Relaxed structures: Fr3Cu3As2

In Fr3Cu3As2, one As atom in 8 was replaced by C, S or Sn. All runs used one cell of 32 atoms, in which the atoms and the lattice relaxed.

Fr3Cu3As2 (R-3m), relaxed in r2SCAN+D3(BJ):
{"group": "R-3m", "cell": {"a": 6.385, "c": 21.169}, "sites": [["As", "6c", 0, 0, 0.2334], ["Cu", "9d", 0, 0.5, 0.5], ["Fr", "3a", 0, 0, 0], ["Fr", "6c", 0, 0, 0.4092]]}

C substituting for As in Fr3Cu3As2 (R-3m), 1 in 8, spin-polarized, relaxed in r2SCAN:
{"group": "R3m", "cell": {"a": 12.96, "c": 20.778}, "sites": [["As", "3a", 0, 0, 0.2519], ["As", "9b", 0.0101, 0.505, 0.2175], ["As", "9b", 0.0319, 0.516, 0.7641], ["C", "3a", 0, 0, 0.8013], ["Cu", "9b", 0.0712, 0.1424, 0.1696], ["Cu", "9b", 0.1581, 0.079, 0.8279], ["Cu", "18c", 0.0924, 0.4044, 0.1656], ["Fr", "3a", 0, 0, 0.0021], ["Fr", "3a", 0, 0, 0.4311], ["Fr", "3a", 0, 0, 0.6181], ["Fr", "9b", 0.0104, 0.5052, 0.5852], ["Fr", "9b", 0.0151, 0.5075, 0.401], ["Fr", "9b", 0.0281, 0.5141, 0.002]]}

C substituting for As in Fr3Cu3As2 (R-3m), 1 in 8, spin-polarized, relaxed in PBEsol:
{"group": "R3m", "cell": {"a": 12.603, "c": 20.706}, "sites": [["As", "3a", 0, 0, 0.2514], ["As", "9b", 0.0128, 0.5064, 0.2218], ["As", "9b", 0.0302, 0.5151, 0.7598], ["C", "3a", 0, 0, 0.8008], ["Cu", "9b", 0.0733, 0.1466, 0.1691], ["Cu", "9b", 0.161, 0.0805, 0.8288], ["Cu", "18c", 0.0934, 0.4035, 0.1661], ["Fr", "3a", 0, 0, 0.0035], ["Fr", "3a", 0, 0, 0.4295], ["Fr", "3a", 0, 0, 0.6152], ["Fr", "9b", 0.0114, 0.5057, 0.585], ["Fr", "9b", 0.0199, 0.5099, 0.4024], ["Fr", "9b", 0.0272, 0.5136, 0.0007]]}

C substituting for As in Fr3Cu3As2 (R-3m), 1 in 8, spin-polarized, relaxed in r2SCAN+D3(BJ):
{"group": "R3m", "cell": {"a": 12.768, "c": 20.713}, "sites": [["As", "3a", 0, 0, 0.2517], ["As", "9b", 0.0112, 0.5056, 0.2201], ["As", "9b", 0.0306, 0.5153, 0.7619], ["C", "3a", 0, 0, 0.7999], ["Cu", "9b", 0.072, 0.1441, 0.169], ["Cu", "9b", 0.1596, 0.0798, 0.828], ["Cu", "18c", 0.0932, 0.4043, 0.1661], ["Fr", "3a", 0, 0, 0.0016], ["Fr", "3a", 0, 0, 0.4304], ["Fr", "3a", 0, 0, 0.6181], ["Fr", "9b", 0.0104, 0.5052, 0.5853], ["Fr", "9b", 0.0174, 0.5087, 0.4012], ["Fr", "9b", 0.0267, 0.5134, 0.0018]]}

S substituting for As in Fr3Cu3As2 (R-3m), 1 in 8, relaxed in r2SCAN:
{"group": "R3m", "cell": {"a": 12.858, "c": 21.33}, "sites": [["As", "3a", 0, 0, 0.2363], ["As", "9b", 0.0061, 0.503, 0.767], ["As", "9b", 0.1684, 0.3368, 0.5614], ["Cu", "9b", 0.0807, 0.1614, 0.1669], ["Cu", "9b", 0.157, 0.0785, 0.835], ["Cu", "18c", 0.0842, 0.4137, 0.1662], ["Fr", "3a", 0, 0, 0.0046], ["Fr", "3a", 0, 0, 0.4125], ["Fr", "3a", 0, 0, 0.5939], ["Fr", "9b", 0.0038, 0.5019, 0.408], ["Fr", "9b", 0.0089, 0.5045, 0.9985], ["Fr", "9b", 0.1668, 0.3336, 0.9246], ["S", "3a", 0, 0, 0.7718]]}

S substituting for As in Fr3Cu3As2 (R-3m), 1 in 8, relaxed in PBEsol:
{"group": "R3m", "cell": {"a": 12.523, "c": 21.124}, "sites": [["As", "3a", 0, 0, 0.2382], ["As", "9b", 0.0049, 0.5024, 0.7636], ["As", "9b", 0.1687, 0.3373, 0.5646], ["Cu", "9b", 0.0816, 0.1631, 0.1668], ["Cu", "9b", 0.1549, 0.0775, 0.8355], ["Cu", "18c", 0.0847, 0.4141, 0.1663], ["Fr", "3a", 0, 0, 0.0044], ["Fr", "3a", 0, 0, 0.4129], ["Fr", "3a", 0, 0, 0.5937], ["Fr", "9b", 0.0001, 0.5, 0.5907], ["Fr", "9b", 0.0044, 0.5022, 0.4085], ["Fr", "9b", 0.0091, 0.5046, 0.9984], ["S", "3a", 0, 0, 0.7685]]}

S substituting for As in Fr3Cu3As2 (R-3m), 1 in 8, relaxed in r2SCAN+D3(BJ):
{"group": "R3m", "cell": {"a": 12.693, "c": 21.147}, "sites": [["As", "3a", 0, 0, 0.2384], ["As", "9b", 0.0068, 0.5034, 0.7655], ["As", "9b", 0.1685, 0.337, 0.5627], ["Cu", "9b", 0.0803, 0.1606, 0.1669], ["Cu", "9b", 0.156, 0.078, 0.835], ["Cu", "18c", 0.0843, 0.4134, 0.1662], ["Fr", "3a", 0, 0, 0.0046], ["Fr", "3a", 0, 0, 0.4128], ["Fr", "3a", 0, 0, 0.5947], ["Fr", "9b", 0.0002, 0.5001, 0.5915], ["Fr", "9b", 0.0046, 0.5023, 0.4075], ["Fr", "9b", 0.0089, 0.5044, 0.9985], ["S", "3a", 0, 0, 0.7695]]}

Sn substituting for As in Fr3Cu3As2 (R-3m), 1 in 8, spin-polarized, relaxed in r2SCAN:
{"group": "R3m", "cell": {"a": 13.041, "c": 21.369}, "sites": [["As", "3a", 0, 0, 0.2266], ["As", "9b", 0.0115, 0.5057, 0.2406], ["As", "9b", 0.1709, 0.3418, 0.1049], ["Cu", "9b", 0.085, 0.17, 0.1651], ["Cu", "9b", 0.2075, 0.1037, 0.8276], ["Cu", "18c", 0.008, 0.2507, 0.5002], ["Fr", "3a", 0, 0, 0.4067], ["Fr", "3a", 0, 0, 0.5921], ["Fr", "3a", 0, 0, 0.9839], ["Fr", "9b", 0.1676, 0.3351, 0.3297], ["Fr", "9b", 0.1681, 0.3361, 0.9239], ["Fr", "9b", 0.1721, 0.3442, 0.7439], ["Sn", "3a", 0, 0, 0.7824]]}

Sn substituting for As in Fr3Cu3As2 (R-3m), 1 in 8, spin-polarized, relaxed in PBEsol:
{"group": "R3m", "cell": {"a": 12.711, "c": 21.204}, "sites": [["As", "3a", 0, 0, 0.2279], ["As", "9b", 0.0086, 0.5043, 0.2441], ["As", "9b", 0.1725, 0.345, 0.1027], ["Cu", "9b", 0.0859, 0.1718, 0.1648], ["Cu", "9b", 0.21, 0.105, 0.8265], ["Cu", "18c", 0.0107, 0.2502, 0.5003], ["Fr", "3a", 0, 0, 0.4032], ["Fr", "3a", 0, 0, 0.5883], ["Fr", "3a", 0, 0, 0.9864], ["Fr", "9b", 0.1684, 0.3367, 0.9242], ["Fr", "9b", 0.1691, 0.3382, 0.3299], ["Fr", "9b", 0.1714, 0.3428, 0.7455], ["Sn", "3a", 0, 0, 0.7794]]}

Sn substituting for As in Fr3Cu3As2 (R-3m), 1 in 8, spin-polarized, relaxed in r2SCAN+D3(BJ):
{"group": "R3m", "cell": {"a": 12.871, "c": 21.263}, "sites": [["As", "3a", 0, 0, 0.2283], ["As", "9b", 0.0108, 0.5054, 0.242], ["As", "9b", 0.171, 0.3421, 0.1035], ["Cu", "9b", 0.085, 0.17, 0.1652], ["Cu", "9b", 0.2085, 0.1043, 0.8271], ["Cu", "18c", 0.0085, 0.2503, 0.5002], ["Fr", "3a", 0, 0, 0.4061], ["Fr", "3a", 0, 0, 0.5919], ["Fr", "3a", 0, 0, 0.9841], ["Fr", "9b", 0.1675, 0.335, 0.3298], ["Fr", "9b", 0.168, 0.336, 0.9242], ["Fr", "9b", 0.172, 0.3439, 0.7441], ["Sn", "3a", 0, 0, 0.7809]]}
